Relaxed point defects in CsPrSe2 (R-3m)

Each is one defect in a periodic cell, named by the atoms that it adds and removes. Nearby atoms may have rearranged, and its site needn't be the most stable one. Unless it was free, the lattice is the bulk crystal's, which may come from another functional.

One interstitial Si atom (Cs12Pr12Se24Si, charge +2), relaxed in r2SCAN+rVV10:
49
Lattice="-8.7694 2.5315 -8.3494 -2.1923 -8.8602 -8.3494 -10.9617 1.2657 8.3494" pbc="T T T"
Pr -11.008 -3.865 -12.513
Se -6.582 -6.004 -10.961
Se -8.49 -2.697 -10.959
Se -10.946 -6.321 -10.877
Se -13.087 -2.546 -10.859
Si -6.581 -3.796 -9.963
Cs -17.536 -5.126 -8.368
Cs -13.11 -5.109 -8.356
Cs -10.909 -1.291 -8.297
Cs -8.833 2.493 -8.34
Cs -8.971 -5.179 -8.124
Cs -4.177 -5.16 -8.11
Cs -6.559 -1.031 -8.109
Se -19.84 -3.859 -5.892
Se -15.243 -3.856 -5.903
Se -8.771 -7.605 -5.702
Se -4.401 -7.633 -5.707
Se -10.972 -3.793 -5.703
Se -6.572 -3.796 -5.686
Se -13.192 -0.023 -5.715
Se -8.812 0.003 -5.702
Pr -17.537 -2.532 -4.785
Pr -15.276 -6.322 -4.164
Pr -13.124 -2.579 -4.173
Pr -15.372 1.313 -4.173
Pr -6.656 1.26 -4.164
Pr -10.947 -6.319 -4.076
Pr -6.569 -6.323 -4.081
Pr -8.76 -2.531 -4.08
Pr -4.37 -2.523 -4.101
Pr -11.008 1.242 -4.093
Se -15.628 -1.429 -2.597
Se -13.177 -5.053 -2.513
Se -8.762 -5.061 -2.477
Se -11.032 -1.279 -2.504
Se -6.557 -1.201 -2.51
Se -2.159 -1.247 -2.527
Se -17.541 2.506 -2.513
Se -13.203 2.477 -2.501
Cs -11.012 -3.765 -0.02
Cs -6.498 -3.751 -0.034
Cs -8.788 0.061 -0.006
Cs -13.228 -0.042 0.066
Cs -4.38 0.061 0.051
Se -8.77 -2.413 2.447
Se -10.951 1.274 2.61
Se -13.093 -2.547 2.692
Se -15.326 1.324 2.69
Pr -10.92 -1.206 4.185

One interstitial Si atom (Cs12Pr12Se24Si, charge +4), loosely relaxed in r2SCAN+rVV10:
49
Lattice="-8.7694 2.5315 -8.3494 -2.1923 -8.8602 -8.3494 -10.9617 1.2657 8.3494" pbc="T T T"
Pr -11.385 -3.641 -12.73
Si -8.786 -5.072 -11.555
Se -10.672 -6.164 -10.926
Se -6.888 -6.168 -10.938
Se -8.791 -2.883 -10.935
Se -13.231 -2.555 -10.878
Cs -17.56 -5.13 -8.357
Cs -13.12 -5.107 -8.348
Cs -4.5 -5.041 -8.344
Cs -11.048 -1.355 -8.343
Cs -6.612 -1.385 -8.347
Cs -8.817 2.501 -8.343
Cs -8.782 -5.072 -8.002
Se -4.526 -7.652 -5.846
Se -15.286 -3.871 -5.835
Se -8.886 -0.101 -5.846
Se -13.232 -0.048 -5.788
Se -8.857 -7.622 -5.719
Se -11.022 -3.866 -5.722
Se -6.598 -3.812 -5.694
Se -19.764 -3.816 -5.517
Pr -17.184 -2.333 -4.39
Pr -6.652 0.824 -4.383
Pr -11.129 1.164 -4.287
Pr -15.305 -6.399 -4.226
Pr -11.017 -6.363 -4.066
Pr -6.704 -6.356 -4.12
Pr -13.113 -2.582 -4.12
Pr -8.854 -2.635 -4.119
Pr -4.415 -2.553 -4.126
Pr -15.37 1.312 -4.12
Se -13.123 2.493 -2.55
Se -13.283 -5.1 -2.513
Se -8.842 -5.109 -2.478
Se -15.338 -1.268 -2.536
Se -6.634 -1.319 -2.535
Se -2.205 -1.276 -2.544
Se -10.972 -1.224 -2.546
Se -17.63 2.434 -2.513
Cs -11.03 -3.787 0
Cs -6.613 -3.814 -0.009
Cs -13.153 -0.005 -0.021
Cs -8.793 0.043 -0.001
Cs -4.499 -0.032 0.002
Se -13.202 -2.49 2.531
Se -8.803 -2.451 2.513
Se -15.334 1.199 2.533
Se -11 1.238 2.576
Pr -10.998 -1.205 4.127

One interstitial Si atom (Cs12Pr12Se24Si), loosely relaxed in r2SCAN+rVV10:
49
Lattice="-8.7694 2.5315 -8.3494 -2.1923 -8.8602 -8.3494 -10.9617 1.2657 8.3494" pbc="T T T"
Pr -10.988 -3.815 -12.531
Se -6.597 -6.341 -10.96
Se -8.793 -2.538 -10.963
Se -10.959 -6.328 -10.927
Se -13.156 -2.66 -10.809
Cs -17.532 -5.101 -8.359
Cs -8.743 -5.048 -8.383
Cs -13.153 -5.128 -8.336
Cs -21.848 -5.02 -8.341
Cs -15.363 -1.273 -8.337
Cs -10.955 -1.277 -8.347
Si -4.404 -2.557 -6.496
Se -8.758 -7.587 -5.827
Se -4.387 -7.584 -5.821
Se -19.757 -3.808 -5.808
Se -15.347 -3.823 -5.822
Se -10.948 -3.791 -5.827
Se -6.567 -3.796 -5.797
Se -13.145 0.005 -5.826
Se -8.761 -0.009 -5.819
Pr -15.326 -6.342 -4.174
Pr -10.934 -6.312 -4.221
Pr -6.566 -6.33 -4.182
Pr -17.545 -2.535 -4.223
Pr -13.157 -2.532 -4.222
Pr -8.76 -2.525 -4.183
Pr -15.347 1.262 -4.22
Pr -10.958 1.269 -4.222
Pr -6.6 1.254 -4.184
Pr -4.37 -2.516 -3.752
Se -13.115 -5.056 -2.609
Se -8.761 -5.06 -2.571
Se -15.357 -1.273 -2.627
Se -10.952 -1.27 -2.616
Se -13.154 2.54 -2.611
Se -17.515 2.56 -2.61
Se -6.694 -1.198 -2.456
Se -2.065 -1.189 -2.423
Cs -15.348 -3.987 -0.169
Cs -17.692 0.085 -0.165
Cs -13.018 0.079 -0.157
Cs -10.988 -3.774 -0.01
Cs -8.828 0.038 0.014
Cs -4.392 0.013 0.002
Se -8.795 -2.516 2.529
Se -13.178 -2.497 2.58
Se -15.325 1.233 2.583
Se -10.974 1.261 2.556
Pr -10.965 -1.238 4.176

One interstitial Si atom (Cs12Pr12Se24Si, charge +1, atomic moments summing to 0.5 μB), loosely relaxed in r2SCAN+rVV10:
49
Lattice="-8.7694 2.5315 -8.3494 -2.1923 -8.8602 -8.3494 -10.9617 1.2657 8.3494" pbc="T T T"
Pr -10.981 -3.84 -12.503
Se -10.949 -6.323 -10.88
Se -6.585 -6.186 -10.921
Se -8.649 -2.609 -10.919
Se -13.11 -2.547 -10.859
Cs -17.535 -5.098 -8.35
Cs -13.106 -5.104 -8.347
Cs -10.922 -1.29 -8.307
Cs -8.833 2.495 -8.337
Cs -8.928 -5.154 -8.15
Cs -4.211 -5.15 -8.141
Cs -6.571 -1.068 -8.142
Se -19.841 -3.861 -5.889
Se -15.246 -3.855 -5.877
Se -8.77 -7.603 -5.709
Se -4.403 -7.623 -5.71
Se -10.971 -3.794 -5.709
Se -6.573 -3.794 -5.701
Se -13.174 -0.011 -5.739
Se -8.804 -0.003 -5.71
Pr -17.55 -2.539 -4.636
Pr -15.3 -6.322 -4.153
Pr -13.144 -2.556 -4.159
Pr -15.363 1.288 -4.158
Pr -6.623 1.27 -4.155
Pr -10.958 -6.326 -4.093
Pr -6.575 -6.321 -4.096
Pr -8.763 -2.534 -4.095
Pr -4.378 -2.529 -4.105
Pr -10.994 1.247 -4.102
Se -15.463 -1.333 -2.558
Se -13.169 -5.053 -2.512
Se -8.773 -5.065 -2.49
Se -11 -1.276 -2.505
Se -2.169 -1.253 -2.526
Se -6.567 -1.222 -2.51
Se -17.538 2.514 -2.512
Se -13.182 2.505 -2.505
Si -17.53 -2.525 -1.755
Cs -10.99 -3.776 -0.001
Cs -6.533 -3.772 -0.013
Cs -4.385 0.049 0.042
Cs -8.781 0.059 0.002
Cs -13.204 -0.029 0.055
Se -8.769 -2.416 2.475
Se -10.957 1.269 2.602
Se -13.117 -2.535 2.66
Se -15.33 1.295 2.659
Pr -10.932 -1.227 4.196

One interstitial Si atom (Cs12Pr12Se24Si, charge +3, atomic moments summing to 0.5 μB), relaxed in r2SCAN+rVV10:
49
Lattice="-8.7694 2.5315 -8.3494 -2.1923 -8.8602 -8.3494 -10.9617 1.2657 8.3494" pbc="T T T"
Pr -11.291 -3.674 -12.662
Si -8.957 -5.022 -11.579
Se -10.818 -6.41 -10.94
Se -7.036 -6.115 -10.924
Se -8.689 -2.67 -10.927
Se -13.225 -2.551 -10.87
Cs -13.121 -5.112 -8.354
Cs -4.509 -5.05 -8.35
Cs -11.036 -1.334 -8.358
Cs -17.551 -5.118 -8.347
Cs -6.574 -1.353 -8.346
Cs -15.365 -1.293 -8.338
Cs -8.811 2.497 -8.339
Cs -8.867 -5.041 -8.036
Se -8.887 -0.118 -5.86
Se -4.502 -7.634 -5.835
Se -15.311 -3.865 -5.816
Se -13.195 -0.03 -5.781
Se -8.843 -7.608 -5.733
Se -11.031 -3.851 -5.716
Se -6.615 -3.817 -5.731
Se -19.741 -3.85 -5.583
Pr -6.666 0.831 -4.371
Pr -17.238 -2.333 -4.347
Pr -15.287 -6.411 -4.239
Pr -4.415 -2.572 -4.153
Pr -11.058 1.202 -4.237
Pr -11.014 -6.371 -4.079
Pr -6.671 -6.347 -4.138
Pr -13.13 -2.557 -4.132
Pr -8.848 -2.635 -4.123
Pr -15.341 1.308 -4.135
Se -2.219 -1.269 -2.552
Se -13.277 -5.098 -2.521
Se -8.831 -5.109 -2.488
Se -15.325 -1.258 -2.533
Se -10.976 -1.259 -2.544
Se -6.617 -1.349 -2.535
Se -17.592 2.463 -2.521
Se -13.129 2.51 -2.545
Cs -11.026 -3.815 0.009
Cs -13.133 -0.007 -0.016
Cs -8.784 -0.008 0.012
Cs -4.482 -0.025 0.009
Se -13.204 -2.503 2.529
Se -8.788 -2.459 2.513
Se -15.32 1.202 2.538
Se -10.99 1.231 2.579
Pr -10.99 -1.265 4.166

One interstitial Si atom (Cs12Pr12Se24Si, charge +4), relaxed in HSE06:
49
Lattice="-8.7694 2.5315 -8.3494 -2.1923 -8.8602 -8.3494 -10.9617 1.2657 8.3494" pbc="T T T"
Pr -11.391 -3.642 -12.725
Si -8.788 -5.075 -11.585
Se -10.662 -6.158 -10.931
Se -6.91 -6.165 -10.946
Se -8.795 -2.905 -10.943
Se -13.228 -2.55 -10.907
Cs -17.546 -5.136 -8.372
Cs -13.139 -5.088 -8.341
Cs -4.488 -5.036 -8.346
Cs -6.603 -1.375 -8.345
Cs -11.053 -1.342 -8.329
Cs -8.799 -5.083 -7.953
Se -4.526 -7.656 -5.809
Se -15.292 -3.863 -5.801
Se -13.237 -0.051 -5.752
Se -8.889 -0.098 -5.812
Se -8.852 -7.618 -5.679
Se -11.02 -3.865 -5.686
Se -6.609 -3.816 -5.668
Se -19.757 -3.813 -5.527
Pr -17.178 -2.327 -4.379
Pr -6.655 0.815 -4.38
Pr -11.152 1.15 -4.29
Pr -15.28 -6.403 -4.237
Pr -11.008 -6.357 -4.065
Pr -6.702 -6.353 -4.119
Pr -13.113 -2.586 -4.12
Pr -8.856 -2.633 -4.12
Pr -4.42 -2.556 -4.135
Pr -15.372 1.316 -4.119
Se -15.332 -1.265 -2.568
Se -6.627 -1.324 -2.562
Se -2.199 -1.273 -2.597
Se -10.983 -1.229 -2.581
Se -13.131 2.489 -2.585
Se -13.274 -5.105 -2.548
Se -8.838 -5.107 -2.511
Se -17.631 2.445 -2.549
Cs -11.026 -3.773 -0.025
Cs -6.611 -3.818 -0.009
Cs -13.163 -0.01 -0.032
Cs -8.784 0.018 0.009
Cs -4.491 -0.045 0.02
Cs -0.066 -0.041 -0.023
Se -8.798 -2.458 2.548
Se -13.199 -2.493 2.568
Se -15.332 1.204 2.566
Se -10.991 1.244 2.602
Pr -10.99 -1.18 4.114

One interstitial Si atom (Cs12Pr12Se24Si, charge +3, atomic moments summing to 0.5 μB), relaxed in HSE06:
49
Lattice="-8.7694 2.5315 -8.3494 -2.1923 -8.8602 -8.3494 -10.9617 1.2657 8.3494" pbc="T T T"
Pr -11.303 -3.67 -12.652
Si -8.971 -5.012 -11.599
Se -10.813 -6.413 -10.967
Se -8.678 -2.679 -10.962
Se -7.068 -6.092 -10.922
Se -13.227 -2.546 -10.893
Cs -17.536 -5.13 -8.372
Cs -6.572 -1.347 -8.355
Cs -13.142 -5.104 -8.347
Cs -4.496 -5.048 -8.335
Cs -15.362 -1.295 -8.346
Cs -11.037 -1.32 -8.344
Cs -8.857 -5.049 -8.006
Se -4.502 -7.632 -5.799
Se -15.314 -3.862 -5.777
Se -8.88 -0.117 -5.825
Se -8.841 -7.607 -5.702
Se -11.025 -3.856 -5.687
Se -6.619 -3.823 -5.701
Se -13.198 -0.028 -5.746
Se -19.753 -3.837 -5.572
Pr -6.669 0.827 -4.355
Pr -15.253 -6.424 -4.254
Pr -17.229 -2.325 -4.337
Pr -4.419 -2.575 -4.157
Pr -11.07 1.193 -4.245
Pr -11.006 -6.369 -4.077
Pr -6.672 -6.348 -4.139
Pr -13.125 -2.562 -4.134
Pr -8.851 -2.639 -4.122
Pr -15.344 1.315 -4.135
Se -13.27 -5.102 -2.552
Se -6.615 -1.354 -2.561
Se -15.319 -1.255 -2.565
Se -10.985 -1.26 -2.578
Se -2.214 -1.271 -2.596
Se -17.594 2.47 -2.554
Se -13.133 2.503 -2.582
Se -8.83 -5.111 -2.52
Cs -11.03 -3.798 -0.014
Cs -13.145 -0.018 -0.022
Cs -8.782 -0.022 0.009
Cs -4.481 -0.029 0.029
Cs -0.06 -0.043 -0.019
Se -8.785 -2.462 2.544
Se -13.203 -2.506 2.566
Se -15.321 1.207 2.576
Se -10.975 1.223 2.606
Pr -10.984 -1.256 4.165

One interstitial Si atom (Cs12Pr12Se24Si, charge +2), relaxed in HSE06:
49
Lattice="-8.7694 2.5315 -8.3494 -2.1923 -8.8602 -8.3494 -10.9617 1.2657 8.3494" pbc="T T T"
Pr -11.019 -3.878 -12.514
Se -6.579 -5.997 -10.986
Se -8.483 -2.698 -10.983
Se -10.962 -6.33 -10.903
Se -13.092 -2.547 -10.889
Si -6.578 -3.797 -9.99
Cs -17.529 -5.109 -8.384
Cs -13.135 -5.1 -8.363
Cs -10.923 -1.29 -8.285
Cs -8.827 2.499 -8.342
Cs -8.931 -5.156 -8.096
Cs -4.21 -5.142 -8.081
Cs -6.563 -1.073 -8.081
Se -19.833 -3.855 -5.871
Se -15.25 -3.853 -5.872
Se -8.771 -7.594 -5.677
Se -4.405 -7.63 -5.678
Se -10.961 -3.797 -5.678
Se -13.197 -0.026 -5.682
Se -8.811 0 -5.677
Se -6.571 -3.794 -5.647
Pr -17.541 -2.533 -4.769
Pr -15.264 -6.329 -4.171
Pr -13.11 -2.588 -4.181
Pr -15.372 1.331 -4.182
Pr -6.673 1.257 -4.165
Pr -10.944 -6.317 -4.076
Pr -6.57 -6.315 -4.084
Pr -8.754 -2.533 -4.084
Pr -4.368 -2.522 -4.1
Pr -11.016 1.235 -4.096
Se -15.633 -1.431 -2.627
Se -2.152 -1.243 -2.555
Se -13.17 -5.056 -2.545
Se -8.762 -5.059 -2.513
Se -11.027 -1.285 -2.536
Se -6.559 -1.204 -2.539
Se -17.539 2.515 -2.547
Se -13.205 2.485 -2.535
Cs -10.997 -3.766 -0.034
Cs -6.495 -3.75 -0.045
Cs -8.792 0.034 -0.014
Cs -13.215 -0.036 0.079
Cs -4.385 0.047 0.064
Se -8.769 -2.42 2.477
Se -10.947 1.275 2.637
Se -13.093 -2.554 2.723
Se -15.333 1.326 2.721
Pr -10.92 -1.194 4.177

One interstitial Si atom (Cs12Pr12Se24Si, charge +1, atomic moments summing to 0.5 μB), relaxed in HSE06:
49
Lattice="-8.7694 2.5315 -8.3494 -2.1923 -8.8602 -8.3494 -10.9617 1.2657 8.3494" pbc="T T T"
Pr -10.997 -3.84 -12.512
Se -6.587 -6.187 -10.961
Se -8.65 -2.61 -10.958
Se -10.957 -6.328 -10.911
Se -13.113 -2.545 -10.885
Cs -17.528 -5.09 -8.357
Cs -13.133 -5.094 -8.341
Cs -10.938 -1.284 -8.289
Cs -8.825 2.5 -8.327
Cs -8.894 -5.134 -8.12
Cs -4.238 -5.134 -8.112
Cs -6.57 -1.1 -8.113
Se -19.829 -3.855 -5.848
Se -15.257 -3.851 -5.834
Se -8.769 -7.596 -5.69
Se -4.406 -7.626 -5.689
Se -10.962 -3.794 -5.689
Se -6.575 -3.797 -5.677
Se -13.177 -0.013 -5.719
Se -8.809 -0.002 -5.689
Pr -17.547 -2.537 -4.622
Pr -15.293 -6.337 -4.162
Pr -13.127 -2.557 -4.167
Pr -15.354 1.302 -4.168
Pr -6.631 1.254 -4.163
Pr -10.954 -6.324 -4.098
Pr -6.574 -6.32 -4.1
Pr -8.758 -2.533 -4.1
Pr -4.38 -2.528 -4.111
Pr -11.004 1.242 -4.11
Se -15.46 -1.331 -2.595
Se -13.172 -5.055 -2.543
Se -8.77 -5.063 -2.522
Se -10.995 -1.275 -2.53
Se -2.169 -1.253 -2.543
Se -6.568 -1.224 -2.533
Se -17.54 2.513 -2.544
Se -13.179 2.508 -2.529
Si -17.529 -2.525 -1.777
Cs -10.979 -3.775 -0.007
Cs -6.529 -3.77 -0.014
Cs -8.784 0.032 0.008
Cs -13.193 -0.022 0.071
Cs -4.388 0.031 0.059
Se -8.77 -2.428 2.515
Se -10.949 1.273 2.618
Se -13.118 -2.534 2.679
Se -15.329 1.296 2.676
Pr -10.941 -1.215 4.187

One interstitial Si atom (Cs12Pr12Se24Si), loosely relaxed in HSE06:
49
Lattice="-8.7694 2.5315 -8.3494 -2.1923 -8.8602 -8.3494 -10.9617 1.2657 8.3494" pbc="T T T"
Pr -10.981 -3.816 -12.523
Se -10.968 -6.33 -10.952
Se -6.595 -6.338 -10.985
Se -8.788 -2.537 -10.983
Se -13.157 -2.654 -10.838
Cs -17.53 -5.088 -8.374
Cs -8.749 -5.051 -8.387
Cs -13.149 -5.104 -8.341
Cs -21.858 -5.028 -8.35
Cs -15.364 -1.273 -8.338
Cs -10.962 -1.276 -8.345
Si -4.406 -2.556 -6.46
Se -8.76 -7.59 -5.799
Se -4.383 -7.586 -5.787
Se -19.753 -3.809 -5.781
Se -15.347 -3.822 -5.795
Se -10.952 -3.793 -5.8
Se -6.585 -3.803 -5.764
Se -13.148 0.005 -5.8
Se -8.758 -0.004 -5.795
Pr -15.32 -6.335 -4.17
Pr -10.932 -6.312 -4.213
Pr -6.57 -6.335 -4.175
Pr -17.539 -2.529 -4.217
Pr -13.161 -2.529 -4.218
Pr -8.771 -2.52 -4.177
Pr -15.351 1.257 -4.218
Pr -10.961 1.259 -4.218
Pr -6.603 1.259 -4.177
Pr -4.373 -2.52 -3.768
Se -13.114 -5.052 -2.633
Se -8.762 -5.057 -2.595
Se -15.351 -1.27 -2.649
Se -10.96 -1.275 -2.631
Se -13.157 2.533 -2.637
Se -17.513 2.559 -2.631
Se -6.687 -1.204 -2.487
Se -2.074 -1.195 -2.459
Cs -15.35 -3.948 -0.193
Cs -17.663 0.063 -0.188
Cs -13.056 0.054 -0.181
Cs -10.975 -3.775 -0.028
Cs -8.806 0.027 0.008
Cs -4.395 0.004 0.006
Se -13.164 -2.5 2.612
Se -8.794 -2.517 2.553
Se -15.322 1.248 2.62
Se -10.968 1.263 2.581
Pr -10.956 -1.238 4.18
